Computed properties of KSr2AsCl2 (P-6m2)

This crystal was built from RbSr2AsI2 (P-6m2; itself a randomly generated crystal) by replacing Rb by K, then replacing I by Cl.

How was it computed?
VASP relaxed the cell in PBEsol, with PBE PAW potentials (Cl, K_sv, As, Sr_sv), a 450 eV cutoff, Gaussian smearing of 0.02 eV. That geometry also served for G0W0@LDA (ABINIT) and the hybrid HSE06 (PySCF). A copy was also relaxed with the machine-learned potential PET-MAD-S 1.6.

Computing times, on virtual CPUs of a shared server
Method | k-points | One run
PBEsol (VASP) | 6×6×2 | not given
HSE06 (PySCF) | 4×4×1 | 49 min on 1 CPU
G0W0@LDA (ABINIT) | 3×3×1 | not given
PET-MAD-S 1.6 | n/a | under 1 s on 1 CPU
One run is the wall time to compute the 6-atom cell from scratch, at fixed geometry with those k-points, plus any analysis of its bands, orbitals and charges, which differs between methods.

The G0W0@LDA gap is rough, as its k-mesh is coarse.

Where are the atoms?
The crystal is hexagonal (P-6m2). Its primitive cell in extended XYZ format, in Å:
6
Lattice="4.3217 0 0 -2.1608 3.7427 0 0 0 11.4494" pbc="T T T"
As 0 0 0
K 0 2.495 5.725
Sr 0 2.495 9.725
Sr 0 2.495 1.725
Cl 2.161 1.248 3.773
Cl 2.161 1.248 7.676

K has 6 Cl at 3.17 Å.

What does the calculation predict?
Band gap (eV): PBEsol gives 0.54, G0W0@LDA gives 0.88, HSE06 gives 1.08
Formation energy (eV/atom): PBEsol gives −1.694, PET-MAD-S 1.6 gives −1.968
Volume per atom (Å³): PBEsol gives 30.86, PET-MAD-S 1.6 gives 31.70
Bulk modulus (GPa): PBEsol gives 27, PET-MAD-S 1.6 gives 26
Harmonic-mean electron mass (m_e): PBEsol gives 0.252
Harmonic-mean hole mass (m_e): PBEsol gives 0.93
Shear modulus (GPa): PBEsol gives 13, PET-MAD-S 1.6 gives 12

In PBEsol the gap is nearly direct; the valence edge is mainly As p and Sr d.

What is known of its stability?
At 0 K, PBEsol finds no imaginary vibration at the zone centre.